Relaxed structures: ZrNCl on BiI3

In the stack, the two sheets are strained by up to about 3% to share a cell.

The stack (Bi6Cl26I18N26Zr26), relaxed in r2SCAN+rVV10:
102
Lattice="13.0554 0 0 -6.5277 11.3063 0 0 0 27.4289" pbc="T T F"
I 0.001 2.545 6.992
I 4.325 2.495 6.991
I 8.732 2.498 6.991
I -2.204 6.265 6.992
I 2.204 6.265 6.992
I 6.527 6.313 6.991
I -4.324 10.034 6.992
I 4.324 10.035 6.992
I 0 10.082 6.992
Bi 4.352 0.003 8.809
Bi 8.703 0 8.807
Bi 2.175 3.769 8.807
Bi 10.877 3.767 8.808
Bi -4.351 7.538 8.809
Bi 4.355 7.537 8.806
I 6.523 1.226 10.629
I 2.205 1.27 10.631
I 10.852 1.272 10.631
I 0.003 4.987 10.618
I 4.332 5.044 10.62
I 8.731 5.036 10.63
I -2.21 8.807 10.624
I 2.202 8.816 10.613
I 6.53 8.767 10.627
Cl 7.847 0.456 14.205
Cl 4.33 1.33 14.202
Cl 0.809 2.201 14.202
Cl 10.352 3.072 14.203
Cl 6.835 3.938 14.196
Cl 3.314 4.805 14.217
Cl -0.193 5.686 14.218
Cl -3.706 6.554 14.205
Cl 5.832 7.412 14.208
Cl 2.319 8.282 14.223
Cl -1.189 9.157 14.212
Cl -4.712 10.029 14.198
Cl 4.831 10.892 14.2
Zr 2.319 0.749 16.004
Zr 11.858 1.62 16.005
Zr 8.345 2.49 16.005
Zr 4.829 3.358 16.005
Zr 1.316 4.229 16.006
Zr -2.201 5.098 16.006
Zr 7.339 5.969 16.003
Zr 3.825 6.837 16.006
Zr 0.309 7.707 16.008
Zr -3.206 8.577 16.005
Zr 6.336 9.447 16.004
Zr 2.82 10.316 16.005
Zr -0.695 11.186 16.005
N 0.31 0.17 16.455
N 9.851 1.04 16.456
N 6.336 1.91 16.455
N 2.821 2.777 16.456
N -0.695 3.649 16.456
N 8.845 4.519 16.456
N 5.332 5.387 16.456
N 1.816 6.257 16.458
N -1.701 7.128 16.457
N 7.841 7.998 16.455
N 4.328 8.868 16.456
N 0.812 9.738 16.457
N -2.703 10.607 16.455
N 2.319 0.749 18.169
N 11.859 1.62 18.17
N 8.344 2.489 18.17
N 4.829 3.358 18.169
N 1.315 4.229 18.169
N -2.201 5.099 18.17
N 7.339 5.968 18.169
N 3.826 6.838 18.169
N 0.309 7.708 18.17
N -3.205 8.578 18.17
N 6.336 9.447 18.169
N 2.821 10.316 18.169
N -0.695 11.187 18.169
Zr 0.31 0.17 18.619
Zr 9.852 1.038 18.621
Zr 6.336 1.909 18.619
Zr 2.821 2.779 18.62
Zr -0.694 3.65 18.62
Zr 8.845 4.519 18.621
Zr 5.331 5.388 18.62
Zr 1.816 6.259 18.62
Zr -1.699 7.128 18.619
Zr 7.842 7.998 18.621
Zr 4.328 8.867 18.619
Zr 0.812 9.737 18.62
Zr -2.703 10.606 18.623
Cl 7.841 0.461 20.419
Cl 4.327 1.33 20.419
Cl 0.812 2.199 20.419
Cl 10.352 3.069 20.419
Cl 6.838 3.94 20.419
Cl 3.323 4.808 20.419
Cl -0.192 5.678 20.419
Cl -3.706 6.548 20.419
Cl 5.835 7.418 20.419
Cl 2.318 8.288 20.419
Cl -1.196 9.157 20.419
Cl -4.712 10.026 20.419
Cl 4.829 10.896 20.419
